Relaxed structures: CdSe/Hg0.0625Zn0.9375Te on ZnTe(001)

Each layer is strained to the substrate's lattice, and an alloy is one quasirandom cell.

A superlattice of the two layers (Cd24Hg2Se24Te24Zn22), relaxed in r2SCAN:
96
Lattice="8.6083 0 0 0 8.6083 0 0 0 36.8988" pbc="T T T"
Cd 0 0 0.758
Cd 4.304 0 0.771
Cd 0 4.304 0.766
Cd 4.304 4.304 0.824
Se 2.148 0 2.312
Se 6.461 0 2.312
Se 2.136 4.304 2.334
Se 6.473 4.304 2.334
Cd 2.149 2.146 3.865
Cd 6.46 2.146 3.865
Cd 2.149 6.462 3.865
Cd 6.46 6.462 3.865
Se 0 2.151 5.403
Se 4.304 2.152 5.397
Se 0 6.457 5.403
Se 4.304 6.457 5.397
Cd 0 0 6.938
Cd 4.304 0 6.938
Cd 0 4.304 6.94
Cd 4.304 4.304 6.939
Se 2.151 0 8.471
Se 6.458 0 8.471
Se 2.151 4.304 8.478
Se 6.457 4.304 8.478
Cd 2.146 2.148 10.013
Cd 6.462 2.148 10.013
Cd 2.146 6.46 10.013
Cd 6.462 6.46 10.013
Se 4.304 2.134 11.538
Se 4.304 6.475 11.538
Se 0 2.145 11.561
Se 0 6.463 11.561
Cd 4.304 4.304 13.038
Cd 0 0 13.115
Cd 4.304 0 13.102
Cd 0 4.304 13.092
Se 2.178 4.304 14.593
Se 6.431 4.304 14.593
Se 2.158 0 14.654
Se 6.45 0 14.654
Cd 2.189 2.176 16.16
Cd 6.419 2.176 16.16
Cd 2.189 6.432 16.16
Cd 6.419 6.432 16.16
Se 0 2.289 17.637
Se 0 6.319 17.637
Se 4.304 2.154 17.767
Se 4.304 6.454 17.767
Hg 0 0 19.05
Zn 4.304 0 19.043
Zn 0 4.304 19.046
Zn 4.304 4.304 19.064
Te 2.146 4.304 20.578
Te 6.462 4.304 20.578
Te 2.255 0 20.665
Te 6.354 0 20.665
Zn 2.161 2.175 22.128
Zn 6.448 2.175 22.128
Zn 2.161 6.433 22.128
Zn 6.448 6.433 22.128
Te 0 2.152 23.639
Te 0 6.456 23.639
Te 4.304 2.161 23.658
Te 4.304 6.447 23.658
Zn 0 0 25.168
Zn 4.304 0 25.17
Zn 0 4.304 25.166
Zn 4.304 4.304 25.166
Te 2.152 0 26.698
Te 6.456 0 26.698
Te 2.163 4.304 26.676
Te 6.445 4.304 26.676
Zn 2.17 2.162 28.208
Zn 6.438 2.162 28.208
Zn 2.17 6.447 28.208
Zn 6.438 6.447 28.208
Te 0 2.254 29.676
Te 0 6.354 29.676
Te 4.304 2.151 29.76
Te 4.304 6.458 29.76
Hg 0 0 31.308
Zn 4.304 0 31.286
Zn 0 4.304 31.311
Zn 4.304 4.304 31.289
Te 2.157 4.304 32.826
Te 6.452 4.304 32.826
Te 2.262 0 32.929
Te 6.347 0 32.929
Zn 2.169 2.179 34.392
Zn 6.44 2.179 34.392
Zn 2.169 6.43 34.392
Zn 6.44 6.43 34.392
Te 0 2.156 35.874
Te 4.304 2.179 35.921
Te 4.304 6.43 35.921
Te 0 6.452 35.874
